Relaxed structures from a DFT study of an adlayer of atomic H on Si-terminated IrSi(011) (axes b < a < c)

They can include metastable forms and reference structures, such as a clean host or a free molecule. Learned potentials proposed many of the starting structures, and made any amorphous part.

A slab (H12Ir48Si48), relaxed in rev-vdW-DF2 with the first 48 atoms held:
108
Lattice="13.176 0 0 -5.5698 11.9409 0 0 0 22.5" pbc="T T F"
Si 6.923 2.416 6
Si -0.296 2.818 6
Si 2.237 5.401 6
Si 8.194 5.803 6
Si -2.449 8.386 6
Si 3.507 8.788 6
Si 6.04 11.371 6
Si -1.179 11.774 6
Ir 0.398 0.6 6.788
Ir 4.62 2.107 6.788
Ir 8.888 3.585 6.788
Ir -0.066 5.092 6.788
Ir 4.201 6.571 6.788
Ir 8.423 8.078 6.788
Ir -0.485 9.556 6.788
Ir 3.737 11.063 6.788
Ir 6.696 0.194 7.05
Ir 10.963 1.672 7.05
Ir 2.009 3.179 7.05
Ir 6.277 4.657 7.05
Ir -2.677 6.164 7.05
Ir 1.59 7.643 7.05
Ir 5.812 9.15 7.05
Ir -3.096 10.628 7.05
Si 2.703 0.961 7.837
Si 8.66 1.364 7.837
Si 11.193 3.947 7.837
Si 3.973 4.349 7.837
Si 6.506 6.932 7.837
Si -0.713 7.334 7.837
Si 1.82 9.917 7.837
Si 7.777 10.319 7.837
Si 12.434 0.724 8.916
Si 5.215 1.126 8.916
Si 7.747 3.709 8.916
Si 0.528 4.111 8.916
Si 3.061 6.694 8.916
Si 9.018 7.096 8.916
Si -1.625 9.68 8.916
Si 4.331 10.082 8.916
Ir 10.131 0.415 9.704
Ir 1.222 1.894 9.704
Ir 5.444 3.401 9.704
Ir 9.712 4.879 9.704
Ir 0.758 6.386 9.704
Ir 5.025 7.864 9.704
Ir -3.929 9.371 9.704
Ir 0.339 10.849 9.704
Ir 7.507 1.478 9.926
Ir 11.79 2.954 9.923
Ir 2.823 4.471 9.925
Ir 7.1 5.927 9.882
Ir -1.875 7.453 9.88
Ir 2.409 8.917 9.913
Ir 6.62 10.431 9.912
Ir -2.271 11.909 9.924
Si 3.511 2.256 10.663
Si 9.493 2.641 10.667
Si -1.185 5.254 10.669
Si 4.82 5.623 10.678
Si 7.317 8.214 10.672
Si 0.104 8.614 10.668
Si 2.624 11.207 10.663
Si -4.569 11.595 10.656
Si 0.075 1.982 11.871
Si 6.072 2.389 11.85
Si 8.51 5.002 11.863
Si 1.321 5.375 11.875
Si 3.862 7.948 11.868
Si -3.36 8.343 11.888
Si -0.814 10.945 11.873
Si 5.125 11.348 11.865
Ir -2.62 6.13 12.446
Ir 6.216 4.705 12.476
Ir 1.562 7.656 12.519
Ir 5.819 9.142 12.515
Ir -3.108 10.632 12.515
Ir 6.71 0.187 12.55
Ir 10.965 1.663 12.551
Ir 2.015 3.166 12.556
Ir 3.176 10.168 12.645
Ir 7.433 11.652 12.64
Ir 4.077 1.236 12.674
Ir 8.338 2.724 12.685
Ir -0.61 4.2 12.662
Ir 3.615 5.707 12.664
Ir 7.87 7.188 12.672
Ir -1.069 8.678 12.661
Si 4.364 3.491 13.368
Si 10.251 3.944 13.366
Si 8.998 0.484 13.565
Si 1.773 0.882 13.553
Si -0.403 6.482 13.567
Si 5.591 6.869 13.578
Si 8.112 9.455 13.555
Si 0.887 9.852 13.559
H 6.486 0.406 14.12
H 11.253 1.502 14.119
H 1.742 3.352 14.124
H 1.853 7.531 14.09
H 5.587 9.362 14.086
H -2.813 10.511 14.086
H 1.687 0.94 15.048
H 9.115 0.418 15.057
H -0.267 6.426 15.059
H 5.465 6.986 15.067
H 8.198 9.433 15.05
H 0.822 9.913 15.055

A slab (H12Ir48Si48), relaxed in rev-vdW-DF2 with the first 48 atoms held:
108
Lattice="13.176 0 0 -5.5698 11.9409 0 0 0 22.5" pbc="T T F"
Si 6.923 2.416 6
Si -0.296 2.818 6
Si 2.237 5.401 6
Si 8.194 5.803 6
Si -2.449 8.386 6
Si 3.507 8.788 6
Si 6.04 11.371 6
Si -1.179 11.774 6
Ir 0.398 0.6 6.788
Ir 4.62 2.107 6.788
Ir 8.888 3.585 6.788
Ir -0.066 5.092 6.788
Ir 4.201 6.571 6.788
Ir 8.423 8.078 6.788
Ir -0.485 9.556 6.788
Ir 3.737 11.063 6.788
Ir 6.696 0.194 7.05
Ir 10.963 1.672 7.05
Ir 2.009 3.179 7.05
Ir 6.277 4.657 7.05
Ir -2.677 6.164 7.05
Ir 1.59 7.643 7.05
Ir 5.812 9.15 7.05
Ir -3.096 10.628 7.05
Si 2.703 0.961 7.837
Si 8.66 1.364 7.837
Si 11.193 3.947 7.837
Si 3.973 4.349 7.837
Si 6.506 6.932 7.837
Si -0.713 7.334 7.837
Si 1.82 9.917 7.837
Si 7.777 10.319 7.837
Si 12.434 0.724 8.916
Si 5.215 1.126 8.916
Si 7.747 3.709 8.916
Si 0.528 4.111 8.916
Si 3.061 6.694 8.916
Si 9.018 7.096 8.916
Si -1.625 9.68 8.916
Si 4.331 10.082 8.916
Ir 10.131 0.415 9.704
Ir 1.222 1.894 9.704
Ir 5.444 3.401 9.704
Ir 9.712 4.879 9.704
Ir 0.758 6.386 9.704
Ir 5.025 7.864 9.704
Ir -3.929 9.371 9.704
Ir 0.339 10.849 9.704
Ir 7.507 1.473 9.915
Ir 11.785 2.949 9.916
Ir 2.827 4.478 9.941
Ir 7.109 5.941 9.9
Ir -1.865 7.448 9.916
Ir 2.409 8.921 9.917
Ir 6.626 10.433 9.942
Ir -2.274 11.904 9.939
Si 3.509 2.257 10.659
Si 9.489 2.645 10.674
Si -1.176 5.238 10.665
Si 4.827 5.62 10.67
Si 7.318 8.212 10.673
Si 0.115 8.615 10.676
Si 2.629 11.208 10.678
Si -4.566 11.603 10.672
Si 6.069 2.385 11.836
Si 3.836 7.999 11.824
Si -3.297 8.369 11.828
Si 0.071 1.993 11.859
Si 8.556 4.983 11.892
Si 1.327 5.398 11.874
Si -0.805 10.957 11.875
Si 5.138 11.357 11.879
Ir 6.713 0.196 12.546
Ir 10.963 1.69 12.531
Ir 2.005 3.188 12.549
Ir 6.249 4.699 12.497
Ir -2.664 6.167 12.535
Ir 1.579 7.663 12.553
Ir 5.788 9.149 12.639
Ir -3.075 10.653 12.62
Ir 4.069 1.248 12.676
Ir 8.323 2.722 12.668
Ir -0.62 4.215 12.657
Ir 3.635 5.711 12.69
Ir 7.888 7.237 12.737
Ir -1.04 8.69 12.676
Ir 3.182 10.197 12.681
Ir 7.448 11.674 12.679
Si 5.586 6.858 13.33
Si 8.145 9.485 13.338
Si 4.366 3.484 13.356
Si 9.007 0.52 13.568
Si 1.782 0.932 13.582
Si 10.27 3.896 13.562
Si -0.373 6.471 13.564
Si 0.896 9.874 13.574
H 6.489 0.413 14.117
H 11.257 1.575 14.102
H 1.73 3.392 14.115
H -2.88 6.379 14.107
H 1.877 7.548 14.122
H 5.446 9.413 14.186
H -2.675 10.552 14.17
H 9.111 0.477 15.063
H 1.667 1.023 15.072
H 10.203 3.962 15.057
H -0.281 6.421 15.06
H 0.812 9.948 15.069

A slab (H16Ir48Si48), relaxed in rev-vdW-DF2 with the first 48 atoms held:
112
Lattice="13.176 0 0 -5.5698 11.9409 0 0 0 22.5" pbc="T T F"
Si 6.923 2.416 6
Si -0.296 2.818 6
Si 2.237 5.401 6
Si 8.194 5.803 6
Si -2.449 8.386 6
Si 3.507 8.788 6
Si 6.04 11.371 6
Si -1.179 11.774 6
Ir 0.398 0.6 6.788
Ir 4.62 2.107 6.788
Ir 8.888 3.585 6.788
Ir -0.066 5.092 6.788
Ir 4.201 6.571 6.788
Ir 8.423 8.078 6.788
Ir -0.485 9.556 6.788
Ir 3.737 11.063 6.788
Ir 6.696 0.194 7.05
Ir 10.963 1.672 7.05
Ir 2.009 3.179 7.05
Ir 6.277 4.657 7.05
Ir -2.677 6.164 7.05
Ir 1.59 7.643 7.05
Ir 5.812 9.15 7.05
Ir -3.096 10.628 7.05
Si 2.703 0.961 7.837
Si 8.66 1.364 7.837
Si 11.193 3.947 7.837
Si 3.973 4.349 7.837
Si 6.506 6.932 7.837
Si -0.713 7.334 7.837
Si 1.82 9.917 7.837
Si 7.777 10.319 7.837
Si 12.434 0.724 8.916
Si 5.215 1.126 8.916
Si 7.747 3.709 8.916
Si 0.528 4.111 8.916
Si 3.061 6.694 8.916
Si 9.018 7.096 8.916
Si -1.625 9.68 8.916
Si 4.331 10.082 8.916
Ir 10.131 0.415 9.704
Ir 1.222 1.894 9.704
Ir 5.444 3.401 9.704
Ir 9.712 4.879 9.704
Ir 0.758 6.386 9.704
Ir 5.025 7.864 9.704
Ir -3.929 9.371 9.704
Ir 0.339 10.849 9.704
Ir 7.501 1.473 9.909
Ir 11.782 2.943 9.909
Ir 2.815 4.459 9.909
Ir 7.096 5.929 9.909
Ir -1.872 7.444 9.909
Ir 2.409 8.914 9.909
Ir 6.618 10.429 9.909
Ir -2.277 11.899 9.909
Si 3.509 2.25 10.654
Si 9.487 2.639 10.654
Si -1.177 5.235 10.654
Si 4.801 5.624 10.655
Si 7.313 8.221 10.654
Si 0.114 8.609 10.654
Si 2.626 11.206 10.654
Si -4.572 11.594 10.654
Si 0.057 1.973 11.864
Si 6.009 2.378 11.864
Si 8.547 4.957 11.863
Si 1.321 5.364 11.864
Si 3.86 7.943 11.864
Si -3.365 8.349 11.865
Si -0.826 10.928 11.864
Si 5.125 11.333 11.863
Ir 6.697 0.175 12.512
Ir 10.946 1.665 12.513
Ir 2.01 3.161 12.512
Ir 6.258 4.652 12.511
Ir -2.676 6.146 12.513
Ir 1.573 7.636 12.514
Ir 5.815 9.13 12.511
Ir -3.113 10.621 12.513
Ir 4.057 1.207 12.637
Ir 8.31 2.694 12.637
Ir -0.63 4.192 12.637
Ir 3.623 5.679 12.637
Ir 7.86 7.176 12.637
Ir -1.063 8.665 12.637
Ir 3.173 10.162 12.637
Ir 7.427 11.65 12.637
Si 8.989 0.484 13.539
Si 1.768 0.887 13.539
Si 4.301 3.47 13.538
Si 10.257 3.872 13.539
Si -0.386 6.455 13.539
Si 5.572 6.857 13.537
Si 8.103 9.441 13.538
Si 0.885 9.843 13.539
H 6.47 0.397 14.083
H 11.242 1.551 14.084
H 1.782 3.382 14.083
H 6.553 4.54 14.082
H -2.904 6.367 14.084
H 1.869 7.522 14.084
H 5.591 9.352 14.083
H -2.817 10.508 14.084
H 9.085 0.442 15.033
H 1.69 0.957 15.033
H 4.399 3.43 15.033
H 10.178 3.942 15.033
H -0.289 6.414 15.034
H 5.495 6.926 15.032
H 8.199 9.399 15.033
H 0.806 9.913 15.033

A slab (H16Ir48Si48), relaxed in rev-vdW-DF2 with the first 48 atoms held:
112
Lattice="13.176 0 0 -5.5698 11.9409 0 0 0 22.5" pbc="T T F"
Si 6.923 2.416 6
Si -0.296 2.818 6
Si 2.237 5.401 6
Si 8.194 5.803 6
Si -2.449 8.386 6
Si 3.507 8.788 6
Si 6.04 11.371 6
Si -1.179 11.774 6
Ir 0.398 0.6 6.788
Ir 4.62 2.107 6.788
Ir 8.888 3.585 6.788
Ir -0.066 5.092 6.788
Ir 4.201 6.571 6.788
Ir 8.423 8.078 6.788
Ir -0.485 9.556 6.788
Ir 3.737 11.063 6.788
Ir 6.696 0.194 7.05
Ir 10.963 1.672 7.05
Ir 2.009 3.179 7.05
Ir 6.277 4.657 7.05
Ir -2.677 6.164 7.05
Ir 1.59 7.643 7.05
Ir 5.812 9.15 7.05
Ir -3.096 10.628 7.05
Si 2.703 0.961 7.837
Si 8.66 1.364 7.837
Si 11.193 3.947 7.837
Si 3.973 4.349 7.837
Si 6.506 6.932 7.837
Si -0.713 7.334 7.837
Si 1.82 9.917 7.837
Si 7.777 10.319 7.837
Si 12.434 0.724 8.916
Si 5.215 1.126 8.916
Si 7.747 3.709 8.916
Si 0.528 4.111 8.916
Si 3.061 6.694 8.916
Si 9.018 7.096 8.916
Si -1.625 9.68 8.916
Si 4.331 10.082 8.916
Ir 10.131 0.415 9.704
Ir 1.222 1.894 9.704
Ir 5.444 3.401 9.704
Ir 9.712 4.879 9.704
Ir 0.758 6.386 9.704
Ir 5.025 7.864 9.704
Ir -3.929 9.371 9.704
Ir 0.339 10.849 9.704
Ir 7.501 1.473 9.909
Ir 11.784 2.947 9.913
Ir 2.815 4.457 9.909
Ir -1.877 7.443 9.864
Ir 2.407 8.911 9.909
Ir 6.613 10.441 9.9
Ir -2.277 11.895 9.908
Ir 7.115 5.958 9.978
Si 7.31 8.261 10.635
Si -4.568 11.594 10.644
Si 3.51 2.247 10.653
Si 9.49 2.633 10.659
Si -1.185 5.242 10.666
Si 4.806 5.614 10.663
Si 0.104 8.602 10.662
Si 2.624 11.202 10.653
Si 0.056 1.966 11.86
Si 6.005 2.358 11.87
Si 8.563 4.906 11.893
Si 1.316 5.351 11.875
Si 3.852 7.92 11.867
Si -3.366 8.292 11.851
Si -0.835 10.897 11.867
Si 5.113 11.328 11.863
Ir -2.609 6.095 12.411
Ir 6.692 0.152 12.513
Ir 10.943 1.658 12.524
Ir 2.02 3.145 12.511
Ir 6.25 4.609 12.549
Ir 1.56 7.621 12.509
Ir 5.821 9.117 12.481
Ir -3.139 10.58 12.501
Ir 4.049 1.171 12.625
Ir 8.307 2.663 12.642
Ir -0.615 4.163 12.643
Ir 3.621 5.662 12.638
Ir 7.852 7.061 12.636
Ir 3.172 10.141 12.629
Ir 7.417 11.649 12.617
Ir -1.078 8.64 12.65
Si 8.985 0.459 13.542
Si 1.764 0.866 13.526
Si 4.297 3.436 13.543
Si 10.266 3.88 13.543
Si 8.072 9.443 13.499
Si 0.878 9.82 13.54
Si -0.43 6.436 13.565
Si 5.574 6.83 13.552
H 6.465 0.375 14.084
H 11.238 1.537 14.094
H 1.785 3.362 14.082
H 6.541 4.488 14.118
H 1.845 7.501 14.081
H 5.596 9.322 14.056
H -2.832 10.486 14.07
H 8.313 7.208 14.173
H 9.081 0.408 15.037
H 1.692 0.927 15.021
H 4.373 3.384 15.038
H 10.155 3.97 15.037
H 5.45 6.959 15.037
H 8.155 9.396 14.99
H 0.818 9.888 15.036
H -0.274 6.386 15.056

A slab (H16Ir48Si48), relaxed in rev-vdW-DF2 with the first 48 atoms held:
112
Lattice="13.176 0 0 -5.5698 11.9409 0 0 0 22.5" pbc="T T F"
Si 6.923 2.416 6
Si -0.296 2.818 6
Si 2.237 5.401 6
Si 8.194 5.803 6
Si -2.449 8.386 6
Si 3.507 8.788 6
Si 6.04 11.371 6
Si -1.179 11.774 6
Ir 0.398 0.6 6.788
Ir 4.62 2.107 6.788
Ir 8.888 3.585 6.788
Ir -0.066 5.092 6.788
Ir 4.201 6.571 6.788
Ir 8.423 8.078 6.788
Ir -0.485 9.556 6.788
Ir 3.737 11.063 6.788
Ir 6.696 0.194 7.05
Ir 10.963 1.672 7.05
Ir 2.009 3.179 7.05
Ir 6.277 4.657 7.05
Ir -2.677 6.164 7.05
Ir 1.59 7.643 7.05
Ir 5.812 9.15 7.05
Ir -3.096 10.628 7.05
Si 2.703 0.961 7.837
Si 8.66 1.364 7.837
Si 11.193 3.947 7.837
Si 3.973 4.349 7.837
Si 6.506 6.932 7.837
Si -0.713 7.334 7.837
Si 1.82 9.917 7.837
Si 7.777 10.319 7.837
Si 12.434 0.724 8.916
Si 5.215 1.126 8.916
Si 7.747 3.709 8.916
Si 0.528 4.111 8.916
Si 3.061 6.694 8.916
Si 9.018 7.096 8.916
Si -1.625 9.68 8.916
Si 4.331 10.082 8.916
Ir 10.131 0.415 9.704
Ir 1.222 1.894 9.704
Ir 5.444 3.401 9.704
Ir 9.712 4.879 9.704
Ir 0.758 6.386 9.704
Ir 5.025 7.864 9.704
Ir -3.929 9.371 9.704
Ir 0.339 10.849 9.704
Ir 7.498 1.469 9.917
Ir 11.78 2.941 9.908
Ir 2.817 4.457 9.911
Ir -1.873 7.442 9.924
Ir 2.413 8.917 9.92
Ir 6.614 10.441 9.902
Ir -2.281 11.897 9.912
Ir 7.115 5.961 9.986
Si 7.308 8.265 10.639
Si 0.118 8.597 10.64
Si -4.571 11.594 10.646
Si 3.509 2.249 10.66
Si 9.486 2.632 10.656
Si -1.178 5.232 10.655
Si 4.806 5.613 10.667
Si 2.628 11.208 10.658
Si -0.869 10.944 11.821
Si 0.057 1.965 11.856
Si 6 2.369 11.872
Si 8.543 4.91 11.871
Si 1.317 5.342 11.854
Si 3.862 7.92 11.871
Si -3.381 8.303 11.853
Si 5.111 11.324 11.858
Ir 10.946 1.654 12.513
Ir 2.009 3.148 12.518
Ir -2.666 6.115 12.521
Ir 1.579 7.593 12.535
Ir 5.814 9.122 12.496
Ir -3.138 10.582 12.512
Ir 6.68 0.169 12.576
Ir 4.039 1.187 12.646
Ir 8.308 2.662 12.646
Ir -0.634 4.169 12.632
Ir 6.249 4.611 12.568
Ir 3.62 5.655 12.643
Ir 7.819 7.074 12.647
Ir 7.416 11.648 12.62
Ir -1.054 8.648 12.651
Ir 3.167 10.151 12.655
Si 0.87 9.828 13.303
Si 1.753 0.871 13.535
Si 10.258 3.844 13.547
Si -0.387 6.418 13.547
Si 8.069 9.45 13.507
Si 9.002 0.476 13.556
Si 4.294 3.444 13.556
Si 5.556 6.825 13.564
H 6.423 0.473 14.132
H 11.26 1.538 14.081
H 1.776 3.369 14.088
H 6.545 4.485 14.136
H -2.817 6.303 14.101
H 1.876 7.413 14.101
H 5.593 9.328 14.07
H -2.829 10.489 14.08
H 8.117 7.244 14.218
H 9.124 0.422 15.048
H 1.672 0.935 15.03
H 10.188 3.91 15.043
H -0.285 6.373 15.041
H 5.42 6.962 15.048
H 8.158 9.407 14.998
H 4.361 3.396 15.053

A slab (H16Ir48Si48), relaxed in rev-vdW-DF2 with the first 48 atoms held:
112
Lattice="13.176 0 0 -5.5698 11.9409 0 0 0 22.5" pbc="T T F"
Si 6.923 2.416 6
Si -0.296 2.818 6
Si 2.237 5.401 6
Si 8.194 5.803 6
Si -2.449 8.386 6
Si 3.507 8.788 6
Si 6.04 11.371 6
Si -1.179 11.774 6
Ir 0.398 0.6 6.788
Ir 4.62 2.107 6.788
Ir 8.888 3.585 6.788
Ir -0.066 5.092 6.788
Ir 4.201 6.571 6.788
Ir 8.423 8.078 6.788
Ir -0.485 9.556 6.788
Ir 3.737 11.063 6.788
Ir 6.696 0.194 7.05
Ir 10.963 1.672 7.05
Ir 2.009 3.179 7.05
Ir 6.277 4.657 7.05
Ir -2.677 6.164 7.05
Ir 1.59 7.643 7.05
Ir 5.812 9.15 7.05
Ir -3.096 10.628 7.05
Si 2.703 0.961 7.837
Si 8.66 1.364 7.837
Si 11.193 3.947 7.837
Si 3.973 4.349 7.837
Si 6.506 6.932 7.837
Si -0.713 7.334 7.837
Si 1.82 9.917 7.837
Si 7.777 10.319 7.837
Si 12.434 0.724 8.916
Si 5.215 1.126 8.916
Si 7.747 3.709 8.916
Si 0.528 4.111 8.916
Si 3.061 6.694 8.916
Si 9.018 7.096 8.916
Si -1.625 9.68 8.916
Si 4.331 10.082 8.916
Ir 10.131 0.415 9.704
Ir 1.222 1.894 9.704
Ir 5.444 3.401 9.704
Ir 9.712 4.879 9.704
Ir 0.758 6.386 9.704
Ir 5.025 7.864 9.704
Ir -3.929 9.371 9.704
Ir 0.339 10.849 9.704
Ir 7.505 1.474 9.91
Ir 2.811 4.453 9.906
Ir 7.096 5.924 9.901
Ir -1.881 7.461 9.855
Ir 2.406 8.91 9.909
Ir 6.615 10.427 9.906
Ir -2.277 11.898 9.907
Ir -1.373 2.977 9.984
Si -1.197 5.288 10.642
Si 3.514 2.248 10.655
Si 9.493 2.633 10.669
Si 4.803 5.619 10.652
Si 7.313 8.216 10.654
Si 0.107 8.606 10.652
Si 2.625 11.202 10.653
Si -4.572 11.584 10.651
Si 0.052 1.915 11.867
Si 6.014 2.369 11.864
Si 8.566 4.943 11.896
Si 1.298 5.314 11.86
Si 3.844 7.92 11.864
Si -3.367 8.322 11.874
Si -0.826 10.915 11.862
Si 5.118 11.324 11.871
Ir -2.603 6.122 12.399
Ir 6.702 0.162 12.511
Ir 2.023 3.117 12.505
Ir 6.26 4.643 12.511
Ir 1.542 7.591 12.504
Ir 5.807 9.113 12.504
Ir -3.119 10.605 12.502
Ir 4.067 1.188 12.632
Ir 10.929 1.631 12.567
Ir 8.309 2.682 12.644
Ir -0.652 4.076 12.65
Ir 3.61 5.656 12.626
Ir 7.869 7.146 12.627
Ir -1.074 8.663 12.634
Ir 3.162 10.132 12.628
Ir 7.422 11.614 12.637
Si 1.771 0.852 13.539
Si 4.309 3.455 13.531
Si -0.465 6.464 13.537
Si 5.568 6.841 13.53
Si 8.105 9.404 13.535
Si 0.881 9.82 13.533
Si 8.98 0.454 13.551
Si 10.249 3.902 13.564
H 6.468 0.379 14.082
H 11.215 1.518 14.136
H 1.88 3.31 14.086
H 6.551 4.533 14.082
H 1.846 7.484 14.073
H 5.585 9.333 14.076
H -2.823 10.49 14.073
H -0.34 4.265 14.214
H 9.045 0.397 15.047
H 1.703 0.92 15.034
H 4.404 3.41 15.026
H 10.108 4.03 15.05
H -0.317 6.407 15.025
H 5.488 6.913 15.024
H 8.202 9.365 15.029
H 0.822 9.887 15.029

A slab (H20Ir48Si48), relaxed in rev-vdW-DF2 with the first 48 atoms held:
116
Lattice="13.176 0 0 -5.5698 11.9409 0 0 0 22.5" pbc="T T F"
Si 6.923 2.416 6
Si -0.296 2.818 6
Si 2.237 5.401 6
Si 8.194 5.803 6
Si -2.449 8.386 6
Si 3.507 8.788 6
Si 6.04 11.371 6
Si -1.179 11.774 6
Ir 0.398 0.6 6.788
Ir 4.62 2.107 6.788
Ir 8.888 3.585 6.788
Ir -0.066 5.092 6.788
Ir 4.201 6.571 6.788
Ir 8.423 8.078 6.788
Ir -0.485 9.556 6.788
Ir 3.737 11.063 6.788
Ir 6.696 0.194 7.05
Ir 10.963 1.672 7.05
Ir 2.009 3.179 7.05
Ir 6.277 4.657 7.05
Ir -2.677 6.164 7.05
Ir 1.59 7.643 7.05
Ir 5.812 9.15 7.05
Ir -3.096 10.628 7.05
Si 2.703 0.961 7.837
Si 8.66 1.364 7.837
Si 11.193 3.947 7.837
Si 3.973 4.349 7.837
Si 6.506 6.932 7.837
Si -0.713 7.334 7.837
Si 1.82 9.917 7.837
Si 7.777 10.319 7.837
Si 12.434 0.724 8.916
Si 5.215 1.126 8.916
Si 7.747 3.709 8.916
Si 0.528 4.111 8.916
Si 3.061 6.694 8.916
Si 9.018 7.096 8.916
Si -1.625 9.68 8.916
Si 4.331 10.082 8.916
Ir 10.131 0.415 9.704
Ir 1.222 1.894 9.704
Ir 5.444 3.401 9.704
Ir 9.712 4.879 9.704
Ir 0.758 6.386 9.704
Ir 5.025 7.864 9.704
Ir -3.929 9.371 9.704
Ir 0.339 10.849 9.704
Ir 7.49 1.472 9.891
Ir 2.804 4.457 9.891
Ir -1.883 7.442 9.891
Ir 6.607 10.428 9.891
Ir -1.38 2.96 9.973
Ir 7.11 5.945 9.973
Ir 2.423 8.93 9.973
Ir -2.263 11.915 9.973
Si 3.504 2.281 10.632
Si 9.492 2.615 10.646
Si -1.182 5.266 10.632
Si 4.805 5.6 10.647
Si 7.307 8.252 10.632
Si 0.119 8.585 10.646
Si 2.621 11.237 10.632
Si -4.568 11.57 10.647
Si 5.964 2.293 11.849
Si 1.277 5.279 11.849
Si -3.409 8.264 11.849
Si 5.081 11.249 11.849
Si 0.028 1.875 11.862
Si 8.518 4.86 11.863
Si 3.831 7.845 11.863
Si -0.855 10.83 11.863
Ir 6.691 0.095 12.473
Ir 10.902 1.561 12.546
Ir 2.004 3.08 12.472
Ir 6.215 4.546 12.547
Ir -2.682 6.065 12.473
Ir 1.529 7.532 12.546
Ir 5.808 9.05 12.473
Ir -3.158 10.517 12.546
Ir 3.996 1.044 12.628
Ir 8.274 2.617 12.605
Ir -0.69 4.029 12.628
Ir 3.588 5.602 12.605
Ir 7.8 7.014 12.628
Ir -1.098 8.588 12.605
Ir 3.113 9.999 12.628
Ir 7.391 11.573 12.605
Si 8.938 0.422 13.506
Si 1.73 0.789 13.544
Si 4.251 3.408 13.506
Si 10.219 3.774 13.544
Si -0.435 6.393 13.506
Si 5.533 6.76 13.544
Si 8.055 9.378 13.506
Si 0.846 9.745 13.544
H 6.545 0.271 14.056
H 11.218 1.445 14.11
H 1.859 3.256 14.056
H 6.533 4.431 14.111
H -2.828 6.241 14.056
H 1.846 7.415 14.11
H 5.662 9.226 14.056
H -2.841 10.4 14.11
H 4.288 1.173 14.206
H -0.399 4.158 14.206
H 8.091 7.144 14.206
H 3.404 10.129 14.206
H 9.004 0.371 14.998
H 1.59 0.921 15.027
H 4.318 3.357 14.998
H 10.08 3.906 15.028
H -0.369 6.342 14.998
H 5.394 6.891 15.028
H 8.119 9.327 14.998
H 0.707 9.876 15.028

A slab (H20Ir48Si48), relaxed in rev-vdW-DF2 with the first 48 atoms held:
116
Lattice="13.176 0 0 -5.5698 11.9409 0 0 0 22.5" pbc="T T F"
Si 6.923 2.416 6
Si -0.296 2.818 6
Si 2.237 5.401 6
Si 8.194 5.803 6
Si -2.449 8.386 6
Si 3.507 8.788 6
Si 6.04 11.371 6
Si -1.179 11.774 6
Ir 0.398 0.6 6.788
Ir 4.62 2.107 6.788
Ir 8.888 3.585 6.788
Ir -0.066 5.092 6.788
Ir 4.201 6.571 6.788
Ir 8.423 8.078 6.788
Ir -0.485 9.556 6.788
Ir 3.737 11.063 6.788
Ir 6.696 0.194 7.05
Ir 10.963 1.672 7.05
Ir 2.009 3.179 7.05
Ir 6.277 4.657 7.05
Ir -2.677 6.164 7.05
Ir 1.59 7.643 7.05
Ir 5.812 9.15 7.05
Ir -3.096 10.628 7.05
Si 2.703 0.961 7.837
Si 8.66 1.364 7.837
Si 11.193 3.947 7.837
Si 3.973 4.349 7.837
Si 6.506 6.932 7.837
Si -0.713 7.334 7.837
Si 1.82 9.917 7.837
Si 7.777 10.319 7.837
Si 12.434 0.724 8.916
Si 5.215 1.126 8.916
Si 7.747 3.709 8.916
Si 0.528 4.111 8.916
Si 3.061 6.694 8.916
Si 9.018 7.096 8.916
Si -1.625 9.68 8.916
Si 4.331 10.082 8.916
Ir 10.131 0.415 9.704
Ir 1.222 1.894 9.704
Ir 5.444 3.401 9.704
Ir 9.712 4.879 9.704
Ir 0.758 6.386 9.704
Ir 5.025 7.864 9.704
Ir -3.929 9.371 9.704
Ir 0.339 10.849 9.704
Ir 7.494 1.477 9.895
Ir 2.805 4.444 9.899
Ir -1.883 7.442 9.892
Ir -2.269 11.889 9.895
Ir 11.791 2.956 9.967
Ir 7.109 5.952 9.976
Ir 2.422 8.928 9.974
Ir 6.625 10.458 9.963
Si 3.506 2.245 10.638
Si -1.182 5.263 10.632
Si 7.293 8.256 10.647
Si 0.118 8.589 10.645
Si 2.615 11.235 10.628
Si -4.535 11.598 10.62
Si 9.491 2.618 10.654
Si 4.799 5.597 10.656
Si -0.004 1.86 11.849
Si -3.417 8.261 11.843
Si 5.98 2.336 11.855
Si 8.517 4.873 11.861
Si 1.276 5.265 11.851
Si 3.826 7.836 11.873
Si -0.853 10.859 11.853
Si 5.046 11.234 11.859
Ir 6.675 0.12 12.473
Ir 10.867 1.564 12.548
Ir 1.983 3.054 12.489
Ir -2.679 6.071 12.473
Ir 1.517 7.526 12.539
Ir 5.78 9.031 12.526
Ir -3.157 10.553 12.469
Ir 4.044 1.13 12.593
Ir 8.271 2.636 12.614
Ir -0.697 4.024 12.626
Ir 6.223 4.578 12.559
Ir 3.576 5.581 12.617
Ir 7.803 7.026 12.638
Ir -1.11 8.607 12.596
Ir 3.09 9.997 12.628
Ir 7.325 11.519 12.614
Si 8.907 0.424 13.513
Si 1.777 0.793 13.485
Si 4.272 3.381 13.528
Si 10.215 3.788 13.547
Si -0.443 6.402 13.501
Si 8.052 9.379 13.517
Si 0.832 9.757 13.538
Si 5.518 6.759 13.564
H 6.429 0.332 14.044
H -2.844 10.442 14.038
H 11.107 1.511 14.125
H 1.845 3.261 14.067
H 6.522 4.445 14.125
H -2.828 6.25 14.056
H 1.834 7.418 14.103
H 5.642 9.204 14.108
H -0.404 4.163 14.203
H 8.084 7.135 14.219
H 3.39 10.127 14.205
H 7.331 11.85 14.19
H 8.967 0.374 15.005
H 1.702 0.847 14.976
H 4.337 3.318 15.024
H 10.08 3.918 15.032
H -0.378 6.348 14.992
H 5.38 6.863 15.05
H 8.224 9.315 14.996
H 0.687 9.888 15.021
